Relaxed structures: Pbam Ru5Si3(110) on P-6m2 TaN(10-11)

1 cell of Ru5Si3(110) on 4 of TaN(10-11), with [001] along [11-2-3]; the film is strained by +2.4% and −1.2% in the plane and −0.4% along its normal. The learned potential PET-MAD placed the film on the substrate, for up to three pairs of terminations. DFT then relaxed up to 6 Å on each side of the interface, with the rest of the substrate held and the rest of the film rigid, and the same atoms of each slab alone.

The interface (28 N, 30 Ru, 18 Si and 28 Ta atoms), relaxed in r2SCAN+rVV10:
104
Lattice="-1.4652 3.8392 0 -10.2568 -3.8392 0 0 0 40.32" pbc="T T F"
N -10.257 -0.853 7.122
N -7.327 -0.853 7.122
N -4.396 -0.853 7.122
N -2.931 2.987 7.122
Ta -8.787 -2.346 7.368
Ta -7.321 1.493 7.368
Ta -4.391 1.493 7.368
Ta -1.46 1.493 7.368
N -10.256 -2.926 8.947
N -8.791 0.914 8.947
N -5.861 0.914 8.947
N -2.93 0.914 8.947
Ta -10.255 -0.731 9.246
Ta -7.325 -0.731 9.246
Ta -4.394 -0.731 9.246
Ta -2.929 3.108 9.246
N -8.791 -1.25 10.867
N -5.861 -1.25 10.867
N -4.396 2.589 10.867
N -1.465 2.589 10.867
Ta -10.256 -2.877 11.153
Ta -8.791 0.962 11.153
Ta -5.86 0.962 11.153
Ta -2.93 0.962 11.153
N -10.257 0.446 12.738
N -7.326 0.446 12.738
N -4.396 0.446 12.738
N -1.465 0.446 12.738
Ta -8.792 -1.194 13.055
Ta -5.861 -1.194 13.055
Ta -4.396 2.646 13.055
Ta -1.465 2.646 13.055
N -10.261 -1.715 14.621
N -7.316 -1.708 14.629
N -5.851 2.127 14.66
N -2.935 2.124 14.652
Ta -10.258 0.483 14.938
Ta -7.311 0.492 14.959
Ta -4.388 0.484 14.984
Ta -1.474 0.479 14.964
N -8.789 -0.023 16.494
N -1.472 3.805 16.52
N -5.836 -0.024 16.58
N -2.929 -0.025 16.593
Ta -10.264 -1.682 16.831
Ta -7.314 -1.67 16.841
Ta -5.839 2.164 16.915
Ta -2.932 2.171 16.904
N -8.793 -2.167 18.26
N -1.436 1.691 18.335
N -5.871 -2.188 18.369
N -4.414 1.668 18.519
Ta -8.833 -0.012 18.693
Ta -11.698 -0.005 18.783
Ta -5.837 -0.025 18.888
Ta -2.858 0.067 18.904
Ru -7.516 1.263 20.46
Ru -5.04 2.179 20.735
Ru -10.151 0.264 21.047
Si -10.861 -2.011 21.113
Si -7.982 -1.093 21.167
Ru -2.575 3.372 21.211
Si -3.399 0.624 21.773
Ru -5.853 -0.291 21.892
Ru -8.322 1.009 22.877
Ru -9.333 -1.582 23.068
Si -11.393 -0.133 23.196
Si -6.155 1.798 23.189
Ru -4.023 2.599 23.327
Ru -1.65 1.328 23.365
Si -7.231 -0.783 24.204
Ru -4.887 0.085 24.443
Ru -9.856 0.419 24.945
Si -10.345 -1.952 25.433
Ru -7.311 1.379 25.439
Ru -2.208 3.298 25.409
Si -2.804 0.869 25.49
Ru -4.758 2.323 25.948
Ru -8.209 -1.153 26.45
Si -5.815 -0.238 26.643
Ru -10.602 0.119 27.399
Ru -1.315 1.419 27.457
Si -8.445 0.956 27.717
Si -3.315 2.875 27.715
Ru -3.849 0.495 27.969
Ru -6.286 1.791 28.031
Si -9.501 -1.652 28.657
Ru -7.17 -0.754 28.962
Ru -1.873 3.415 29.459
Si -2.383 1.036 29.928
Ru -9.543 0.547 29.998
Ru -4.432 2.463 30.022
Si -5.074 0.027 30.063
Ru -7.001 1.499 30.534
Ru -10.492 -2.004 30.847
Si -8.08 -1.096 31.168
Ru -3.546 0.6 32.009
Ru -2.631 3.137 31.984
Si -10.681 0.119 32.123
Si -5.498 2.06 32.332
Ru -6.12 -0.367 32.383
Ru -8.487 0.943 32.558
Si -1.303 1.444 33.04
Ru -9.282 -1.547 33.259

The strained slab of Pbam Ru5Si3(110) alone (30 Ru and 18 Si atoms), relaxed in r2SCAN+rVV10:
48
Lattice="-1.4652 3.8392 0 -10.2568 -3.8392 0 0 0 25.92" pbc="T T F"
Ru -7.493 1.265 6.598
Si -8.052 -1.141 6.923
Si -10.787 -2.175 7.141
Ru -10.171 0.256 7.076
Ru -5.137 2.152 7.198
Ru -2.532 3.1 7.426
Ru -5.906 -0.335 7.893
Si -3.493 0.57 8.165
Ru -8.311 0.958 8.904
Ru -9.225 -1.583 9.038
Si -11.28 -0.158 9.229
Si -6.121 1.768 9.345
Ru -1.517 1.3 9.45
Ru -3.929 2.594 9.581
Si -7.243 -0.84 10.303
Ru -4.888 0.036 10.485
Ru -9.803 0.396 11.01
Si -10.296 -1.984 11.51
Ru -7.278 1.34 11.515
Ru -2.131 3.263 11.51
Si -2.768 0.828 11.554
Ru -4.717 2.287 12.053
Ru -8.168 -1.189 12.555
Si -5.774 -0.274 12.748
Ru -10.561 0.083 13.504
Ru -1.274 1.383 13.562
Si -8.404 0.92 13.822
Si -3.274 2.839 13.82
Ru -3.808 0.459 14.074
Ru -6.245 1.755 14.136
Si -9.46 -1.688 14.762
Ru -7.129 -0.79 15.067
Ru -1.832 3.379 15.564
Si -2.342 1 16.033
Ru -9.502 0.51 16.103
Ru -4.391 2.426 16.127
Si -5.033 -0.009 16.168
Ru -6.96 1.463 16.639
Ru -10.451 -2.04 16.953
Si -8.039 -1.133 17.273
Ru -3.505 0.564 18.114
Ru -2.59 3.101 18.089
Si -10.64 0.082 18.228
Si -5.457 2.024 18.437
Ru -6.079 -0.403 18.488
Ru -8.446 0.907 18.663
Si -1.262 1.408 19.145
Ru -9.241 -1.583 19.364

The interface (28 N, 30 Ru, 18 Si and 28 Ta atoms), relaxed in r2SCAN+rVV10:
104
Lattice="-1.4652 3.8392 0 -10.2568 -3.8392 0 0 0 40.32" pbc="T T F"
N -10.257 -0.853 7.173
N -7.327 -0.853 7.173
N -4.396 -0.853 7.173
N -2.931 2.987 7.173
Ta -8.787 -2.346 7.42
Ta -7.321 1.493 7.42
Ta -4.391 1.493 7.42
Ta -1.46 1.493 7.42
N -10.256 -2.926 8.999
N -8.791 0.914 8.999
N -5.861 0.914 8.999
N -2.93 0.914 8.999
Ta -10.255 -0.731 9.298
Ta -7.325 -0.731 9.298
Ta -4.394 -0.731 9.298
Ta -2.929 3.108 9.298
N -8.791 -1.25 10.919
N -5.861 -1.25 10.919
N -4.396 2.589 10.919
N -1.465 2.589 10.919
Ta -10.256 -2.877 11.205
Ta -8.791 0.962 11.205
Ta -5.86 0.962 11.205
Ta -2.93 0.962 11.205
N -10.257 0.446 12.789
N -7.326 0.446 12.789
N -4.396 0.446 12.789
N -1.465 0.446 12.789
Ta -8.792 -1.194 13.107
Ta -5.861 -1.194 13.107
Ta -4.396 2.646 13.107
Ta -1.465 2.646 13.107
N -10.261 -1.712 14.701
N -7.332 -1.709 14.689
N -5.859 2.13 14.687
N -2.926 2.124 14.702
Ta -10.265 0.484 15.012
Ta -7.332 0.491 15.002
Ta -4.39 0.491 15.007
Ta -1.459 0.484 15.022
N -8.802 -0.023 16.585
N -5.867 -0.008 16.575
N -2.914 -0.036 16.618
N -1.47 3.817 16.625
Ta -10.271 -1.667 16.942
Ta -7.344 -1.665 16.91
Ta -5.857 2.18 16.896
Ta -2.906 2.161 16.937
N -8.793 -2.16 18.371
N -5.857 -2.134 18.432
N -4.372 1.626 18.416
N -1.496 1.685 18.503
Ta -8.815 0.016 18.834
Ta -5.892 0.058 18.776
Ta -2.912 -0.097 18.853
Ta -10.19 -3.767 18.968
Ru -4.271 1.346 20.546
Ru -5.45 -1.782 20.573
Si -1.9 1.717 20.55
Si -7.4 -0.317 21.02
Ru -10.057 -1.329 21.087
Ru -8.04 -2.66 21.187
Ru -1.085 -0.157 21.646
Si -3.57 -0.729 21.896
Ru -5.803 0.368 22.566
Si -6.345 -1.989 23.105
Ru -3.315 1.326 23.125
Si -9.228 -3.103 23.219
Ru -8.464 -0.565 23.169
Ru -11.069 -1.608 23.528
Ru -4.235 -1.224 24.134
Si -1.787 -0.266 24.217
Ru -7.605 -2.454 25.125
Ru -6.629 0.098 25.054
Si -9.625 -1.016 25.383
Si -4.442 0.897 25.366
Ru -10.116 -3.397 25.613
Ru -2.297 1.738 25.676
Si -5.622 -1.745 26.435
Ru -3.226 -0.826 26.628
Ru -8.143 -0.459 27.128
Si -1.107 -0.043 27.65
Si -8.623 -2.842 27.657
Ru -10.725 -1.445 27.658
Ru -5.598 0.472 27.657
Ru -3.052 1.415 28.187
Ru -6.502 -2.054 28.656
Si -4.107 -1.159 28.847
Ru -8.917 -0.767 29.625
Ru -9.914 -3.334 29.674
Si -6.718 0.055 29.885
Si -1.585 1.976 29.955
Ru -2.173 -0.435 30.18
Ru -4.555 0.864 30.264
Si -7.776 -2.534 30.833
Ru -5.364 -1.634 31.115
Ru -10.317 -1.29 31.77
Ru -7.767 -0.34 32.093
Si -0.609 0.15 32.1
Ru -2.714 1.558 32.118
Si -3.347 -0.879 32.288
Ru -5.336 0.57 32.791
Ru -8.596 -2.84 32.94
Si -6.308 -1.98 33.222

The strained slab of Pbam Ru5Si3(110) alone (30 Ru and 18 Si atoms), relaxed in r2SCAN+rVV10:
48
Lattice="-1.4652 3.8392 0 -10.2568 -3.8392 0 0 0 25.92" pbc="T T F"
Ru -4.297 0.998 6.575
Ru -5.502 -1.651 6.767
Si -7.478 -0.202 6.81
Si -2.103 1.803 6.985
Ru -8.093 -2.628 7.177
Ru -10.106 -1.191 7.215
Si -3.523 -0.912 7.94
Ru -1.138 -0.027 8.002
Ru -5.873 0.401 8.604
Si -6.372 -1.982 9.045
Si -9.234 -3.052 9.207
Ru -8.457 -0.572 9.181
Ru -3.403 1.319 9.175
Ru -11.077 -1.553 9.608
Ru -4.309 -1.212 10.186
Si -1.849 -0.281 10.323
Ru -7.595 -2.444 11.113
Ru -6.649 0.096 11.118
Si -9.627 -1.004 11.431
Si -4.474 0.919 11.429
Ru -10.13 -3.384 11.662
Ru -2.311 1.751 11.725
Si -5.636 -1.732 12.484
Ru -3.24 -0.813 12.678
Ru -8.157 -0.446 13.177
Si -8.637 -2.829 13.706
Ru -10.74 -1.432 13.707
Si -1.121 -0.03 13.699
Ru -5.612 0.485 13.707
Ru -3.066 1.428 14.236
Ru -6.516 -2.041 14.705
Si -4.121 -1.146 14.897
Ru -9.928 -3.321 15.724
Ru -8.931 -0.754 15.675
Si -6.732 0.068 15.935
Si -1.599 1.989 16.004
Ru -2.187 -0.422 16.229
Ru -4.57 0.877 16.314
Si -7.79 -2.521 16.882
Ru -5.378 -1.621 17.164
Ru -10.331 -1.277 17.819
Ru -7.781 -0.327 18.143
Si -0.623 0.163 18.149
Ru -2.728 1.571 18.167
Si -3.362 -0.866 18.338
Ru -5.351 0.583 18.84
Ru -8.61 -2.827 18.989
Si -6.322 -1.967 19.271

The interface (28 N, 30 Ru, 18 Si and 28 Ta atoms), relaxed in r2SCAN+rVV10:
104
Lattice="-1.4652 3.8392 0 -10.2568 -3.8392 0 0 0 40.32" pbc="T T F"
N -10.257 -0.853 7.278
N -7.327 -0.853 7.278
N -4.396 -0.853 7.278
N -2.931 2.987 7.278
Ta -8.787 -2.346 7.525
Ta -7.321 1.493 7.525
Ta -4.391 1.493 7.525
Ta -1.46 1.493 7.525
N -10.256 -2.926 9.103
N -8.791 0.914 9.103
N -5.861 0.914 9.103
N -2.93 0.914 9.103
Ta -10.255 -0.731 9.402
Ta -7.325 -0.731 9.402
Ta -4.394 -0.731 9.402
Ta -2.929 3.108 9.402
N -8.791 -1.25 11.024
N -5.861 -1.25 11.024
N -4.396 2.589 11.024
N -1.465 2.589 11.024
Ta -10.256 -2.877 11.31
Ta -8.791 0.962 11.31
Ta -5.86 0.962 11.31
Ta -2.93 0.962 11.31
N -10.257 0.446 12.894
N -7.326 0.446 12.894
N -4.396 0.446 12.894
N -1.465 0.446 12.894
Ta -8.792 -1.194 13.211
Ta -5.861 -1.194 13.211
Ta -4.396 2.646 13.211
Ta -1.465 2.646 13.211
N -10.255 -1.715 14.793
N -7.319 -1.714 14.797
N -5.857 2.131 14.809
N -2.933 2.128 14.802
Ta -10.25 0.485 15.106
Ta -7.316 0.488 15.117
Ta -4.397 0.487 15.121
Ta -1.47 0.486 15.116
N -8.78 -0.035 16.682
N -5.851 -0.013 16.724
N -2.935 -0.029 16.726
N -1.466 3.813 16.695
Ta -10.252 -1.675 16.999
Ta -7.309 -1.676 17.015
Ta -2.946 2.166 17.034
Ta -5.851 2.184 17.054
N -8.8 -2.206 18.511
N -4.372 1.694 18.512
N -1.459 1.66 18.535
N -5.883 -2.165 18.575
Ta -8.73 -0.025 18.922
Ta -1.511 3.82 18.899
Ta -2.912 0.018 19.036
Ta -5.82 0.056 18.997
Si -8.866 -2.356 20.467
Ru -1.209 1.899 20.645
Ru -6.542 -1.775 20.678
Si -4.347 -0.989 21.38
Ru -3.864 1.387 21.396
Ru -9.13 -0.385 21.544
Si -1.584 -0.24 21.539
Ru -6.378 0.476 21.873
Ru -9.897 -3.036 22.532
Si -7.605 -2.084 22.851
Ru -2.054 2.098 23.319
Ru -3.023 -0.444 23.448
Si -5.004 1.002 23.715
Si -10.135 -0.946 23.796
Ru -5.524 -1.387 23.925
Ru -7.923 -0.069 24.045
Si -1.017 0.28 24.763
Ru -8.862 -2.655 25.013
Ru -3.514 1.542 25.448
Si -6.745 -1.859 25.987
Si -4.004 -0.819 25.994
Ru -6.106 0.578 25.995
Ru -0.979 2.495 25.995
Ru -8.69 -0.401 26.524
Ru -1.884 -0.038 27.026
Si -9.747 -2.962 27.218
Ru -5.247 -1.305 28.032
Ru -4.277 1.235 27.974
Si -2.115 2.069 28.245
Si -7.217 0.153 28.275
Ru -7.787 -2.247 28.527
Ru -10.205 -0.956 28.582
Si -3.242 -0.561 29.36
Ru -0.807 0.363 29.504
Ru -5.753 0.707 30.085
Si -6.143 -1.637 30.428
Ru -8.368 -0.27 30.49
Ru -3.177 1.669 30.472
Si -8.993 -2.701 30.617
Ru -10.944 -1.24 31.09
Ru -3.952 -0.814 31.683
Si -1.571 0.073 31.759
Ru -7.284 -2.054 32.458
Ru -6.757 0.343 32.484
Si -4.511 1.172 32.684
Ru -9.839 -3.022 32.925
Si -9.373 -0.647 32.859
Ru -2.355 1.971 33.051

The strained slab of Pbam Ru5Si3(110) alone (30 Ru and 18 Si atoms), relaxed in r2SCAN+rVV10:
48
Lattice="-1.4652 3.8392 0 -10.2568 -3.8392 0 0 0 25.92" pbc="T T F"
Si -8.91 -2.743 6.625
Ru -6.675 -1.901 6.839
Ru -1.048 2.401 7.098
Si -1.685 -0.031 7.521
Si -4.415 -1.056 7.646
Ru -3.703 1.402 7.73
Ru -8.905 -0.542 7.785
Ru -6.272 0.439 8.105
Ru -9.92 -3.114 8.725
Si -7.384 -2.166 9.004
Ru -1.881 2.083 9.585
Ru -2.761 -0.439 9.668
Si -4.823 0.988 9.934
Si -9.953 -0.938 9.99
Ru -5.283 -1.38 10.166
Ru -7.744 -0.108 10.233
Si -0.849 0.276 11.023
Ru -8.712 -2.668 11.179
Ru -3.344 1.546 11.684
Si -6.585 -1.872 12.207
Ru -11.076 -1.357 12.215
Si -3.844 -0.832 12.215
Ru -5.946 0.565 12.215
Ru -8.53 -0.414 12.744
Ru -1.724 -0.05 13.246
Si -9.587 -2.974 13.439
Ru -4.117 1.222 14.195
Ru -5.087 -1.318 14.253
Si -7.057 0.14 14.495
Si -1.956 2.056 14.465
Ru -7.627 -2.26 14.748
Ru -10.045 -0.969 14.803
Si -3.082 -0.574 15.58
Ru -0.647 0.351 15.724
Ru -5.593 0.694 16.306
Si -5.983 -1.65 16.648
Ru -8.208 -0.283 16.71
Ru -3.017 1.656 16.692
Si -8.834 -2.713 16.837
Ru -10.784 -1.252 17.31
Ru -3.792 -0.827 17.904
Si -1.411 0.06 17.979
Ru -7.124 -2.067 18.678
Ru -6.597 0.331 18.705
Si -4.351 1.159 18.904
Ru -9.679 -3.035 19.146
Si -9.213 -0.66 19.079
Ru -2.195 1.958 19.272
